Relaxed surfaces of Li3NiSb4O12 (P1)

Miller indices refer to the conventional cell with roughly a = 5.2 Å, b = 5.6 Å, c = 7.7 Å, alpha = 94.8°, beta = 90.0°, gamma = 90.1°. A slab's termination, or an adsorbate's site, needn't be the most stable one. Unless it was free, the lattice is the bulk crystal's, which may come from another functional.

A (-121) slab (30 Li, 10 Ni, 120 O and 40 Sb atoms), relaxed in r2SCAN with the first 64 atoms held:
200
Lattice="9.1511 0 0 1.7231 20.729 0 0 0 25.5328" pbc="T T F"
O 4.59 1.359 10.745
O 2.75 6.624 10.733
O 10.028 11.723 10.745
O 8.187 16.988 10.733
Li 3.957 4.718 11.311
Li 2.151 9.838 11.277
Li 9.394 15.083 11.311
Li 7.588 20.202 11.277
Sb 1.23 3.441 11.611
Sb 6.667 13.806 11.611
Sb 8.457 8.66 11.661
Sb 4.743 19.025 11.661
O 9.719 7.108 12.328
O 6.005 17.473 12.328
O 2.38 1.982 12.404
Li 5.209 8.087 12.4
O 7.817 12.347 12.404
Li 10.646 18.451 12.4
O 8.929 0.012 12.487
O 7.06 5.15 12.473
O 5.215 10.376 12.487
O 3.346 15.515 12.473
Ni 7.005 3.04 12.553
O 4.939 3.52 12.631
Ni 3.291 13.405 12.553
O 1.225 13.885 12.631
Sb 4.3 1.632 12.726
O 2.183 4.8 12.713
O 3.016 8.731 12.662
Sb 9.737 11.996 12.726
O 7.62 15.165 12.713
O 8.454 19.096 12.662
Sb 2.496 6.815 12.784
O 9.455 9.971 12.795
Sb 7.933 17.18 12.784
O 5.741 20.335 12.795
O 6.331 1.146 12.873
O 4.44 6.336 12.906
O 2.617 11.511 12.873
O 9.877 16.7 12.906
O 8.985 3.005 12.994
O 7.112 8.105 13.006
O 5.271 13.37 12.994
O 3.398 18.47 13.006
Li 8.386 6.22 13.538
Li 4.672 16.584 13.538
Li 1.041 1.1 13.572
Li 6.478 11.464 13.572
Sb 5.541 5.042 13.921
Sb 3.751 10.187 13.872
Sb 1.827 15.407 13.921
Sb 9.188 20.552 13.872
O 6.803 3.49 14.588
O 3.089 13.854 14.588
O 4.144 1.532 14.734
Li 2.293 4.469 14.66
O 2.299 6.758 14.747
O 4.901 8.728 14.665
O 9.582 11.897 14.734
Li 7.73 14.833 14.66
O 7.736 17.122 14.747
O 10.338 19.093 14.665
Ni 9.527 9.787 14.814
Ni 5.813 20.151 14.814
Sb 9.012 5.55 7.295
Sb 5.298 15.915 7.295
O 8.57 8.9 7.408
O 4.856 19.265 7.408
O 1.022 4.084 7.82
O 6.459 14.449 7.82
Li 5.594 5.264 7.876
Li 6.678 8.799 7.927
Li 1.88 15.629 7.877
Li 2.964 19.164 7.927
O 5.529 7.266 7.987
O 1.815 17.631 7.987
O 7.422 1.948 8.055
O 3.492 5.525 8.139
O 3.708 12.312 8.055
O 8.929 15.89 8.14
O 5.34 0.332 8.216
O 2.464 1.927 8.158
Ni 3.668 10.345 8.198
O 1.626 10.696 8.215
O 7.901 12.291 8.158
Ni 9.105 20.709 8.198
Li 0.384 2.018 8.262
Li 5.821 12.383 8.262
Sb 2.899 3.71 8.436
O 0.858 6.801 8.44
O 2.95 8.455 8.357
Sb 0.989 8.84 8.357
Sb 8.336 14.074 8.436
O 6.295 17.166 8.44
O 8.387 18.819 8.357
Sb 6.426 19.205 8.357
O 4.892 3.34 8.496
O 7.512 5.141 8.519
O 1.178 13.705 8.496
O 3.797 15.506 8.519
O 5.6 10.327 8.585
O 1.886 20.691 8.585
Sb 5.995 1.968 9.336
Sb 4.207 7.103 9.305
Sb 2.281 12.333 9.336
Sb 9.645 17.468 9.305
Li 2.744 1.146 9.862
Li 8.181 11.511 9.862
O 7.141 0.419 10.204
O 3.427 10.783 10.204
O 5.313 5.655 10.263
O 0.806 8.797 10.326
O 1.599 16.02 10.263
O 6.243 19.161 10.326
O 2.688 3.761 10.356
Sb 7.207 5.241 10.45
Ni 0.778 6.605 10.379
O 8.125 14.126 10.356
Sb 3.493 15.605 10.45
Ni 6.215 16.969 10.379
Sb 9.106 0.038 10.502
O 0.533 1.966 10.467
O 7.906 7.114 10.49
Sb 5.392 10.403 10.502
O 5.97 12.33 10.467
O 4.192 17.478 10.49
O 6.845 3.276 10.597
O 4.923 8.457 10.58
O 3.131 13.641 10.597
O 10.36 18.821 10.58
O 9.201 4.784 10.743
O 7.375 9.947 10.732
O 5.487 15.148 10.743
O 3.661 20.311 10.732
O 7.511 10.265 14.849
O 3.797 20.63 14.849
O 9.295 5.06 14.879
Sb 6.837 8.384 14.948
O 5.581 15.424 14.879
Sb 3.123 18.749 14.948
O 8.38 1.18 14.999
Sb 8.745 3.189 14.999
O 6.55 6.339 15
O 8.864 7.892 15.029
O 4.666 11.544 14.999
Sb 5.031 13.554 14.999
O 2.836 16.704 15
O 5.15 18.256 15.029
O 1.518 2.678 15.13
O 6.955 13.042 15.13
O 2.33 9.786 15.152
O 7.767 20.151 15.152
O 4.25 4.487 15.264
O 9.687 14.852 15.264
Li 5.308 2.696 15.774
Li 1.594 13.061 15.774
Sb 0.842 6.624 16.111
Sb 6.279 16.989 16.111
Sb 2.62 1.437 16.204
Sb 8.057 11.801 16.204
O 6.683 8.248 16.848
O 2.969 18.613 16.848
Li 8.841 0.659 16.922
O 1.989 5.175 16.916
O 9.373 10.222 16.874
Li 5.127 11.023 16.922
O 7.426 15.539 16.915
O 5.659 20.587 16.874
O 8.575 3.029 16.999
O 4.861 13.394 16.999
O 6.081 1.505 17.125
Ni 6.689 6.215 17.057
Li 4.727 8.248 17.094
Sb 2.167 9.876 17.083
O 2.367 11.87 17.125
Ni 2.975 16.579 17.057
Li 10.164 18.613 17.094
Sb 7.604 20.241 17.083
O 3.612 2.764 17.188
O 9.049 13.129 17.188
Sb 3.922 4.781 17.276
O 1.699 7.998 17.279
Sb 9.359 15.145 17.276
O 7.136 18.362 17.279
O 6.07 4.252 17.394
O 8.632 6.084 17.379
O 4.777 6.486 17.375
O 2.356 14.617 17.394
O 4.918 16.448 17.379
O 10.214 16.851 17.375
O 1.436 0.786 17.497
O 6.873 11.151 17.497
Li 0.45 4.495 17.761
Li 7.699 9.484 17.783
O 3.897 9.772 17.777
Li 5.887 14.86 17.761
Li 3.985 19.848 17.783
O 9.335 20.137 17.777
Sb 7.023 2.799 18.224
Sb 3.309 13.163 18.224

A (101) slab (18 Li, 6 Ni, 72 O and 24 Sb atoms), relaxed in r2SCAN with the first 44 atoms held:
120
Lattice="9.1554 0 0 0.7664 10.9969 0 0 0 27.0569" pbc="T T F"
Sb 9.025 4.676 11.342
Sb 9.408 10.174 11.342
Sb 4.226 1.862 11.399
Sb 4.609 7.361 11.399
O 2.265 1.738 11.864
O 7.011 4.391 11.898
O 2.648 7.237 11.864
O 7.394 9.889 11.898
Ni 7.587 2.407 12.241
Ni 7.97 7.905 12.241
Li 3.147 4.952 12.276
Li 3.531 10.451 12.276
O 8.755 0.776 12.538
O 9.138 6.274 12.538
O 4.411 3.46 12.575
O 4.794 8.958 12.575
O 4.528 0.704 13.031
O 9.274 3.42 13.008
O 4.912 6.203 13.031
O 9.657 8.919 13.008
Sb 1.133 1.745 13.486
Sb 5.855 4.542 13.527
Sb 1.516 7.243 13.486
Sb 6.238 10.04 13.527
O 6.624 2.674 14.006
O 2.173 5.392 13.962
O 7.007 8.173 14.006
O 2.556 10.891 13.962
Li 4.395 2.134 14.408
Li 9.113 4.82 14.44
Li 4.778 7.632 14.408
Li 9.496 10.318 14.44
O 2.44 2.603 14.726
O 7.241 5.397 14.669
O 2.824 8.102 14.726
O 7.624 10.895 14.669
O 9.096 1.526 15.193
O 4.711 4.309 15.159
O 9.479 7.024 15.193
O 5.095 9.807 15.159
Sb 2.788 4.463 15.601
Sb 3.171 9.961 15.601
Sb 7.145 1.649 15.658
Sb 7.528 7.148 15.658
Sb 1.242 2.139 7.299
O 8.515 1.901 7.666
Li 9.154 9.496 7.774
O 4.204 4.442 7.901
O 8.933 7.554 7.882
Li 0.49 5.778 7.967
O 4.537 10.093 7.961
O 5.806 1.303 8.337
Ni 4.961 2.893 8.338
Ni 5.254 8.484 8.327
O 1.736 9.565 8.327
O 1.383 3.775 8.377
O 6.066 6.868 8.358
O 2.163 6.365 8.54
O 6.871 9.204 8.748
O 6.553 3.633 8.759
O 1.85 1.181 8.885
Li 1.404 7.893 8.969
Li 5.671 5.239 9.058
Li 5.988 10.772 9.146
Sb 7.401 1.935 9.26
Sb 2.873 4.842 9.263
Sb 7.681 7.477 9.276
Sb 3.133 10.335 9.287
O 8.094 0.17 9.781
O 3.734 2.954 9.823
O 8.498 5.677 9.783
O 4.082 8.449 9.82
Li 1.48 2.465 10.224
O 3.847 0.156 10.477
O 8.693 2.832 10.534
O 4.29 5.626 10.472
O 9.028 8.381 10.533
O 6.176 1.795 11.003
O 1.768 4.483 10.973
O 6.557 7.288 11.017
O 2.149 10.166 11.04
O 5.2 1.547 16.115
O 0.812 4.17 16.141
O 5.573 7.027 16.094
O 1.217 9.735 16.094
Ni 1.371 2.192 16.454
Li 6.115 4.768 16.462
Ni 1.76 7.698 16.481
Li 6.47 10.248 16.452
O 7.765 8.836 16.645
O 2.57 0.597 16.673
O 7.36 3.256 16.765
O 2.929 6.038 16.783
O 7.516 0.511 17.248
O 3.053 3.182 17.183
O 7.866 5.965 17.23
O 3.475 8.721 17.168
Sb 4.037 1.505 17.728
Sb 9.154 9.785 17.746
Sb 8.767 4.271 17.803
Sb 4.581 7.087 17.789
O 5.218 5.21 18.093
O 5.561 10.716 18.083
O 0.337 2.378 18.167
O 0.808 8.089 18.188
Li 7.233 2.006 18.477
Li 2.321 5.757 18.725
O 6.059 7.958 18.737
O 5.38 2.387 18.842
Li 8.772 6.841 18.778
O 1.479 10.607 18.823
O 0.662 5.24 18.992
Li 2.427 8.711 18.966
O 2.901 1.422 19.335
O 7.499 3.878 19.33
O 3.437 7.115 19.285
O 8.032 9.851 19.375
Sb 1.014 1.322 19.712
Sb 5.609 4.166 19.681
Sb 6.118 9.676 19.655

A (-121) slab (30 Li, 10 Ni, 120 O and 40 Sb atoms, net moment 0.1 μB), relaxed in r2SCAN with the first 64 atoms held:
200
Lattice="9.1511 0 0 1.7231 20.729 0 0 0 25.5823" pbc="T T F"
O 7.506 4.977 10.795
O 5.666 10.242 10.783
O 3.792 15.342 10.795
O 1.952 20.606 10.783
Li 8.781 3.091 11.327
Li 5.067 13.456 11.327
Li 6.873 8.336 11.361
Li 3.159 18.701 11.361
Sb 5.936 1.914 11.71
Sb 4.146 7.059 11.661
Sb 2.222 12.279 11.71
Sb 9.583 17.424 11.661
O 7.198 0.362 12.377
Li 2.688 1.341 12.449
O 3.484 10.726 12.377
Li 8.125 11.705 12.449
O 2.694 3.63 12.536
O 5.296 5.6 12.454
O 0.825 8.769 12.523
O 8.131 13.994 12.536
O 1.581 15.965 12.454
O 6.262 19.133 12.523
Ni 0.77 6.658 12.603
Ni 6.207 17.023 12.603
O 0.495 1.985 12.711
O 7.855 7.138 12.68
O 5.932 12.349 12.711
O 4.141 17.503 12.68
Sb 9.126 0.069 12.834
O 6.934 3.224 12.845
Sb 7.216 5.25 12.776
O 5.099 8.418 12.762
Sb 5.412 10.434 12.834
O 3.22 13.589 12.845
Sb 3.502 15.615 12.776
O 10.536 18.783 12.762
O 9.247 4.765 12.922
O 5.533 15.129 12.922
O 2.75 6.624 13.043
O 7.356 9.954 12.955
O 8.187 16.988 13.043
O 3.642 20.319 12.955
O 4.59 1.359 13.055
O 10.028 11.723 13.055
Li 3.957 4.718 13.621
Li 2.151 9.838 13.587
Li 9.394 15.083 13.621
Li 7.588 20.202 13.587
Sb 1.23 3.441 13.921
Sb 6.667 13.806 13.921
Sb 8.457 8.66 13.971
Sb 4.743 19.025 13.971
O 9.719 7.108 14.638
O 6.005 17.473 14.638
O 2.38 1.982 14.714
Li 5.209 8.087 14.71
O 7.817 12.347 14.714
Li 10.646 18.451 14.71
O 8.929 0.012 14.797
O 7.06 5.15 14.783
O 5.215 10.376 14.797
O 3.346 15.515 14.783
Ni 7.005 3.04 14.863
Ni 3.291 13.405 14.863
Sb 4.505 4.005 7.278
Sb 2.792 9.241 7.34
Sb 8.148 19.344 7.34
O 2.362 12.32 7.403
O 3.936 7.641 7.841
Li 8.5 8.89 7.946
O 9.358 17.938 7.883
O 8.464 10.85 8.044
Li 9.606 12.421 8.012
Li 4.768 19.171 7.97
O 3.03 0.418 8.068
Sb 7.609 2.058 8.082
O 5.521 2.599 8.064
O 1.147 5.631 8.119
O 6.597 15.917 8.095
O 6.369 9.173 8.154
Ni 6.586 13.961 8.233
O 4.519 14.29 8.229
O 1.704 15.841 8.243
O 2.625 19.476 8.184
Ni 1.076 3.606 8.272
O 8.228 4.032 8.332
O 5.46 5.444 8.289
Li 8.771 15.951 8.339
O 5.872 12.056 8.379
Sb 3.911 12.455 8.4
O 8.966 20.722 8.446
O 7.718 6.953 8.454
Sb 5.79 7.377 8.479
O 3.83 10.373 8.511
O 4.089 17.304 8.531
Sb 2.1 17.641 8.491
O 0.502 1.711 8.562
O 3.066 3.634 8.59
O 1.34 8.677 8.568
O 8.506 13.916 8.643
O 6.654 19.033 8.583
Li 4.363 1.332 8.962
Li 2.533 6.568 8.955
Sb 1.656 0.318 9.349
Sb 8.84 5.587 9.367
Sb 7.118 10.753 9.352
Sb 5.186 15.941 9.398
Li 1.9 15.2 10.037
Li 5.685 4.821 10.156
O 6.334 14.37 10.229
O 7.357 2.025 10.263
O 0.96 4.055 10.255
O 8.21 9.229 10.258
O 4.501 19.609 10.322
O 5.621 7.301 10.378
Ni 3.697 10.22 10.441
O 3.726 12.377 10.357
O 1.894 17.723 10.402
Ni 9.108 20.646 10.379
O 5.293 0.386 10.513
O 3.431 5.61 10.484
Sb 0.95 8.884 10.515
O 1.679 10.71 10.513
O 8.909 15.934 10.489
Sb 6.404 19.185 10.523
O 2.564 1.716 10.561
Sb 2.872 3.662 10.599
O 0.618 6.898 10.606
O 7.848 12.054 10.626
Sb 8.304 14.028 10.569
O 6.053 17.228 10.644
O 2.979 8.353 10.715
O 1.141 13.525 10.731
O 4.827 3.254 10.823
O 8.405 18.784 10.769
O 1.264 13.874 14.839
O 4.992 3.529 14.914
O 3.111 8.646 14.94
O 8.511 19.072 14.919
Sb 4.335 1.623 15.035
O 2.158 4.815 14.981
O 2.612 11.458 15.042
Sb 9.753 12.064 15.009
O 7.616 15.149 14.967
O 6.339 1.154 15.096
Sb 2.522 6.792 15.081
O 9.403 9.93 15.075
O 9.911 16.677 15.138
Sb 7.942 17.144 15.122
O 5.695 20.358 15.078
O 9.004 2.977 15.228
O 4.459 6.283 15.23
O 7.117 8.019 15.22
O 5.238 13.451 15.213
O 3.332 18.552 15.173
Li 8.333 6.221 15.667
Li 1.164 0.839 15.845
Sb 3.765 10.316 16.196
Sb 9.126 20.518 16.203
Sb 5.5 5.02 16.319
Sb 1.898 15.49 16.266
O 3.072 13.845 16.8
O 4.134 1.593 16.934
O 6.86 3.502 16.925
Li 7.555 11.784 16.893
O 9.593 11.793 16.896
O 8.97 5.12 17.005
O 2.29 6.743 17.045
O 4.98 8.788 17.04
O 7.646 17.001 16.983
Sb 6.876 8.332 17.139
Ni 9.606 9.821 17.126
Sb 3.176 18.756 17.119
O 10.33 19.149 17.052
O 8.353 1.25 17.234
Sb 8.8 3.135 17.179
Sb 5.106 13.612 17.224
Ni 5.655 20.284 17.187
O 3.665 20.609 17.195
O 4.57 11.668 17.337
Li 7.949 14.932 17.259
O 6.435 6.441 17.378
O 2.407 9.675 17.419
O 2.671 16.907 17.371
Li 2.933 3.084 17.542
O 8.855 7.784 17.481
O 7.63 9.995 17.54
O 6.927 13.306 17.536
O 9.807 14.832 17.494
Li 5.786 16.822 17.548
O 7.725 20.138 17.453
O 4.407 4.326 17.659
O 5.004 18.496 17.69
Li 3.375 8.126 17.833
Li 1.412 13.174 17.802
Li 5.404 2.599 17.852
Li 8.478 18.387 17.89
O 5.033 15.244 18.084
O 1.17 3.166 18.227
Sb 0.774 6.276 18.216

A (21-1) slab (30 Li, 10 Ni, 120 O and 40 Sb atoms), relaxed in r2SCAN with the first 64 atoms held:
200
Lattice="8.963 0 0 -3.0218 21.2158 0 0 0 25.5428" pbc="T T F"
O 6.048 1.285 10.735
O 0.056 11.893 10.735
O 7.582 6.524 10.763
O 1.59 17.132 10.763
Li 7.482 4.334 11.322
Li -0.006 9.562 11.279
Li 1.49 14.941 11.322
Li 2.964 20.17 11.279
Sb 4.493 4.953 11.65
Sb 5.97 10.168 11.638
Sb -1.5 15.561 11.65
Sb -0.022 20.775 11.638
O 4.605 2.97 12.335
O -1.388 13.578 12.335
Li 0.056 1.029 12.449
O 6.074 8.286 12.377
Li 3.027 11.637 12.449
O 0.082 18.894 12.377
O 1.322 2.95 12.489
Ni 1.472 6.513 12.542
O 2.786 8.179 12.482
O 4.292 13.558 12.489
Ni 4.443 17.121 12.542
O 5.757 18.787 12.482
O 0.089 8.083 12.632
O 3.06 18.69 12.632
O 7.542 2.875 12.664
O 1.549 13.483 12.664
O 4.567 0.106 12.77
O 7.322 0.056 12.849
Sb 6.028 1.605 12.756
O 6.05 5.457 12.764
Sb 7.435 6.909 12.762
O -1.426 10.713 12.77
O 1.33 10.664 12.849
Sb 0.035 12.213 12.756
O 0.057 16.065 12.764
Sb 1.442 17.516 12.762
O -0.153 5.364 12.934
O 2.818 15.972 12.934
O 3.056 5.327 12.99
O 4.59 10.566 13.018
O 6.027 15.935 12.99
O -1.402 21.174 13.018
Li 2.994 2.997 13.534
Li 5.965 13.604 13.534
Li 4.49 8.376 13.577
Li -1.502 18.984 13.577
Sb 0.007 3.602 13.893
Sb 1.501 8.996 13.905
Sb 2.978 14.21 13.893
Sb 4.471 19.604 13.905
O 0.112 1.721 14.632
O 1.612 7.012 14.59
O 3.082 12.329 14.632
O 4.583 17.62 14.59
O 5.786 1.613 14.737
Li 6.027 5.072 14.704
O 7.293 6.992 14.744
O -0.206 12.221 14.737
Li 0.034 15.68 14.704
O 1.3 17.6 14.744
Ni 7.443 10.555 14.797
Ni 1.451 21.163 14.797
Sb 4.68 7.415 7.301
Sb -1.313 18.023 7.301
O 6.204 10.31 7.427
O 0.212 20.918 7.427
O 4.716 5.495 7.743
O -1.276 16.103 7.743
Li 0.186 3.719 7.898
Li 3.156 14.326 7.898
O 8.702 0.135 8.025
Li 1.674 0.734 8.038
O 1.262 5.401 8.044
O 2.71 10.742 8.025
Li 4.644 11.342 8.038
O 4.232 16.009 8.044
O 7.532 5.281 8.153
Ni 1.543 9.117 8.159
O 0.087 10.522 8.241
O 1.539 15.889 8.153
Ni 4.513 19.725 8.159
O 3.058 21.13 8.241
O 4.583 2.907 8.315
Li 2.871 4.211 8.257
O -1.409 13.515 8.315
Li 5.842 14.819 8.257
O 7.384 2.684 8.444
Sb 6.009 4.146 8.424
O -0.109 7.934 8.395
Sb 7.431 9.359 8.418
O 1.392 13.292 8.444
Sb 0.017 14.754 8.424
O 2.862 18.541 8.395
Sb 1.439 19.967 8.418
O 6.161 7.798 8.497
O 3.16 7.917 8.519
O 0.168 18.406 8.497
O 6.131 18.525 8.519
O 1.607 2.614 8.616
O 4.578 13.222 8.616
Sb 7.547 0.941 9.321
Sb 0.081 6.082 9.325
Sb 1.555 11.549 9.321
Sb 3.051 16.69 9.325
O 1.637 9.543 10.161
O 4.608 20.151 10.161
Ni 4.441 2.458 10.256
O 0.12 4.337 10.345
Li 5.999 7.553 10.337
O 7.314 9.524 10.349
Ni -1.551 13.066 10.256
O 3.09 14.945 10.345
Li 0.006 18.161 10.337
O 1.322 20.131 10.349
O 5.823 4.221 10.375
O -0.17 14.829 10.375
Sb 1.397 2.853 10.478
O 3.114 4.027 10.489
Sb 3.028 8.151 10.485
O 4.557 9.381 10.5
Sb 4.368 13.46 10.478
O 6.085 14.635 10.488
Sb 5.999 18.759 10.485
O -1.435 19.989 10.5
O -0.059 1.496 10.634
O 1.532 6.801 10.577
O 2.911 12.103 10.634
O 4.503 17.409 10.577
O 4.344 6.657 10.747
O -1.649 17.265 10.747
O 2.842 1.315 10.764
O 5.812 11.923 10.764
O 4.573 6.879 14.849
O -1.42 17.487 14.849
O 3.102 1.476 14.887
O 6.073 12.084 14.887
Sb 1.468 0.324 14.962
O 4.319 4.057 15.02
O 1.579 4.153 15.005
Sb 3.055 5.653 14.982
O 3.01 9.51 15.023
Sb 4.439 10.932 14.961
O -1.674 14.665 15.02
O 4.549 14.761 15.005
Sb 6.026 16.261 14.982
O 5.981 20.118 15.023
O 0.083 9.422 15.148
O 5.807 9.425 15.13
O -0.185 20.033 15.13
O 3.054 20.03 15.148
O 7.607 3.949 15.276
O 1.615 14.557 15.276
Li 7.403 1.924 15.769
Li 1.411 12.532 15.769
Sb 6.046 7.66 16.138
Sb 0.054 18.268 16.138
Sb 4.459 2.48 16.171
Sb -1.533 13.088 16.171
O 4.634 0.414 16.875
O 2.806 5.622 16.887
O 6.126 5.782 16.856
Li 3.199 8.802 16.921
O -1.358 11.022 16.875
O 5.777 16.23 16.887
O 0.133 16.39 16.856
Li 6.169 19.41 16.921
O 1.261 0.278 16.958
O 4.231 10.886 16.958
O 7.311 0.524 17.131
Ni 1.574 3.984 17.056
Sb 0.039 9.599 17.085
O 1.318 11.132 17.131
Ni 4.544 14.591 17.056
Sb 3.01 20.207 17.085
O 5.997 2.967 17.217
O 0.005 13.575 17.217
Sb 7.482 4.394 17.256
Li 1.23 6.754 17.253
O 7.57 8.32 17.284
Sb 1.49 15.002 17.256
Li 4.2 17.362 17.253
O 1.578 18.928 17.284
O 3.025 2.65 17.423
O -0.048 2.738 17.443
O 0.192 5.315 17.399
O 2.923 13.346 17.443
O 5.996 13.258 17.423
O 3.162 15.923 17.399
O 4.731 7.976 17.452
O -1.261 18.584 17.452
Li 2.957 0.719 17.721
O 1.432 8.536 17.747
Li 5.928 11.327 17.721
O 4.403 19.144 17.747
Li 4.392 6.16 17.77
Li -1.601 16.768 17.77
Sb -0.107 0.98 18.22
Sb 2.863 11.588 18.22

A (11-1) slab (12 Li, 4 Ni, 48 O and 16 Sb atoms), relaxed in r2SCAN with the first 30 atoms held:
80
Lattice="7.5624 0 0 3.5559 8.2274 0 0 0 27.0818" pbc="T T F"
O 3.872 0.089 11.108
Sb 1.901 0.819 11.105
Sb 5.747 0.829 11.063
O 6.189 5.276 11.247
O 5.217 2.707 11.389
O 2.414 2.294 12.322
Li 7.123 6.694 12.251
O 3.64 4.771 12.452
Ni 3.171 6.744 12.455
O 4.962 7.695 12.493
Sb 5.52 4.133 12.787
Sb 9.265 4.11 12.791
O 6.235 0.355 12.939
O 7.415 3.428 12.875
O 8.849 6.052 13.05
Li 3.318 1.878 14.032
Li 7.066 1.852 14.039
O 6.005 5.63 14.035
O 7.164 8.131 14.094
O 5.037 2.838 14.222
Sb 5.278 7.536 14.509
O 3.404 6.796 14.554
Sb 8.995 7.526 14.55
O 2.164 3.755 14.693
O 1.193 1.187 14.835
Li 3.099 5.173 15.697
O 5.952 0.773 15.767
O 7.178 3.25 15.898
Ni 6.709 5.224 15.901
O 8.5 6.175 15.939
Li 6.822 7.023 6.927
Li 3.741 5.209 7.116
O 3.806 3.251 7.172
O 3.035 0.609 7.285
O 5.367 6.067 7.508
O 8.001 1.629 7.577
Sb 5.887 2.33 7.595
Sb 2.233 2.328 7.764
O 10.128 6.633 7.769
Li 4.13 7.78 7.897
O 8.989 4.04 8.327
O 6.252 3.725 8.916
Ni 3.646 0.065 9.077
O 5.404 1.066 9.104
O 7.611 6.321 9.057
Sb 5.692 5.586 9.328
Sb 9.539 5.707 9.294
O 2.676 1.94 9.663
O 3.84 5.011 9.657
O 5.312 7.619 9.717
Li 7.779 3.315 9.97
Li 3.56 3.41 10.596
O 9.923 7.185 10.692
O 7.646 1.473 10.819
O 9.056 4.462 10.874
Sb 1.504 2.629 16.182
Sb 5.248 2.606 16.24
O 3.404 1.91 16.281
O 5.748 7.018 16.342
O 4.841 4.527 16.455
Li 3.094 0.216 17.411
Li 6.853 0.242 17.412
O 0.979 1.252 17.437
O 1.931 4.064 17.45
O 3.164 6.53 17.396
O 6.921 5.298 17.965
Sb 8.848 5.985 17.993
O 5.739 2.23 18.113
Sb 4.921 5.912 18.079
O 8.344 7.881 18.197
O 5.552 7.501 19.061
Li 6.763 3.733 19.206
O 3.085 1.74 19.272
O 4.478 4.571 19.322
Sb 1.222 1.092 19.362
Ni 2.579 3.757 19.427
O 7.07 0.28 19.563
Sb 5.124 1.02 19.621
O 9.264 5.481 19.734
O 8.37 2.842 19.968
